Relaxed surfaces of LiGaO2 (R-3m)

Miller indices refer to the conventional cell with roughly a = 2.9 Å, c = 14.4 Å. A slab's termination, or an adsorbate's site, needn't be the most stable one. Unless it was free, the lattice is the bulk crystal's, which may come from another functional.

A (10-14) slab (7 Ga, 7 Li and 14 O atoms), relaxed in r2SCAN+rVV10:
28
Lattice="2.901 0 0 0 5.8354 0 0 0 26.5365" pbc="T T F"
O 0 3.095 6.994
Li 1.45 1.552 7.063
O 0 5.726 7.144
Ga 1.45 4.333 7.184
Ga 0 0.036 9.14
O 1.45 4.5 9.137
O 1.45 1.397 9.204
Li 0 2.94 9.177
O 0 0.12 11.14
Ga 1.45 1.471 11.212
Li 1.45 4.393 11.206
O 0 2.835 11.277
O 1.45 1.554 13.205
Li 0 0 13.268
Ga 0 2.918 13.268
O 1.45 4.281 13.332
Li 1.45 1.442 15.33
O 0 3.001 15.259
Ga 1.45 4.364 15.324
O 0 5.715 15.397
O 1.45 4.439 17.333
O 1.45 1.335 17.4
Li 0 2.895 17.359
Ga 0 5.799 17.396
O 0 0.109 19.393
Ga 1.45 1.503 19.353
O 0 2.74 19.543
Li 1.45 4.283 19.473

A (10-17) slab (14 Ga, 14 Li and 28 O atoms), relaxed in r2SCAN+rVV10:
56
Lattice="5.802 0 0 -1.4505 7.5627 0 0 0 25.1711" pbc="T T F"
Li 4.351 7.144 7.129
O -0.04 5.942 7.528
O 2.944 5.936 7.526
Ga 1.451 4.695 7.921
Ga 4.355 4.61 7.998
O 0.021 3.4 8.105
O 2.885 3.405 8.128
Li 1.478 2.064 8.647
Li 4.299 2.013 8.651
O -0.003 0.454 9.007
O 2.904 0.481 9.118
Ga 0.018 6.712 9.372
Ga 2.885 6.706 9.376
O 1.45 5.382 9.762
O 4.354 5.38 9.795
Li 0.014 3.911 10.26
Li 2.887 3.919 10.262
O 1.444 2.425 10.688
O 4.358 2.425 10.68
Ga 0 1.087 10.978
Ga 2.9 1.084 10.992
O -0.013 7.334 11.284
O 2.915 7.333 11.289
Li 1.442 5.848 11.793
Li 4.36 5.853 11.778
O 0.004 4.364 12.29
O 2.898 4.361 12.291
Ga 1.447 3.03 12.592
Ga 4.355 3.039 12.579
O -0.004 1.705 12.881
O 2.904 1.708 12.881
Li 1.442 0.216 13.393
Li 4.36 0.221 13.378
O 1.437 6.299 13.882
O 4.365 6.297 13.887
Ga 0 4.982 14.194
Ga 2.902 4.985 14.18
O 1.444 3.644 14.491
O 4.358 3.644 14.483
Li 2.915 2.15 14.909
Li -0.014 2.158 14.911
O 1.448 0.689 15.376
O 4.352 0.687 15.409
Ga 1.466 6.926 15.795
Ga 4.333 6.92 15.8
O 2.898 5.588 16.053
O 0.003 5.615 16.164
Li 4.324 4.005 16.524
Li 1.503 4.055 16.52
O 2.917 2.664 17.043
O -0.021 2.669 17.066
Ga 1.447 1.459 17.173
Ga 4.351 1.374 17.25
O 0.04 0.127 17.643
O 2.858 0.133 17.645
Li 0 6.488 18.042
